Relaxed point defects in URu2Pt (P4/mmm)

Each is one defect in a periodic cell, named by the atoms that it adds and removes. Nearby atoms may have rearranged, and its site needn't be the most stable one. Unless it was free, the lattice is the bulk crystal's, which may come from another functional.

One interstitial H atom (HPt8Ru16U8), relaxed in r2SCAN with the lattice free:
33
Lattice="7.9196 0 0 -3.9598 -3.9598 8.2599 -15.8392 -15.8392 16.5198" pbc="T T T"
U -3.92 -3.921 6.271
U 0.016 -3.921 6.271
H -5.912 -5.913 8.201
Ru -3.917 -5.913 8.215
Ru 0.013 -5.913 8.215
U -7.903 -7.905 10.158
U -3.92 -7.905 10.158
Ru -5.912 -5.913 10.268
Ru -1.952 -5.913 10.266
Pt -5.912 -7.893 12.337
Pt -7.892 -9.873 12.351
Pt -3.932 -9.873 12.351
Pt -1.952 -7.893 12.351
Ru -9.871 -9.873 14.421
Ru -5.912 -9.873 14.423
U -11.864 -11.865 14.531
U -7.879 -11.865 14.531
Ru -11.854 -13.833 16.474
Ru -7.889 -13.833 16.474
Ru -9.871 -11.868 16.475
Ru -5.912 -11.856 16.474
U -15.8 -15.801 18.418
U -11.863 -15.801 18.418
Ru -13.831 -13.833 18.531
Ru -9.871 -13.833 18.526
Pt -15.811 -17.793 20.597
Pt -11.852 -17.793 20.597
Pt -13.831 -15.813 20.611
Pt -9.871 -15.813 20.597
Ru -17.791 -17.793 22.678
Ru -13.831 -17.793 22.683
Ru -17.791 -19.77 24.734
Ru -13.831 -19.758 24.735
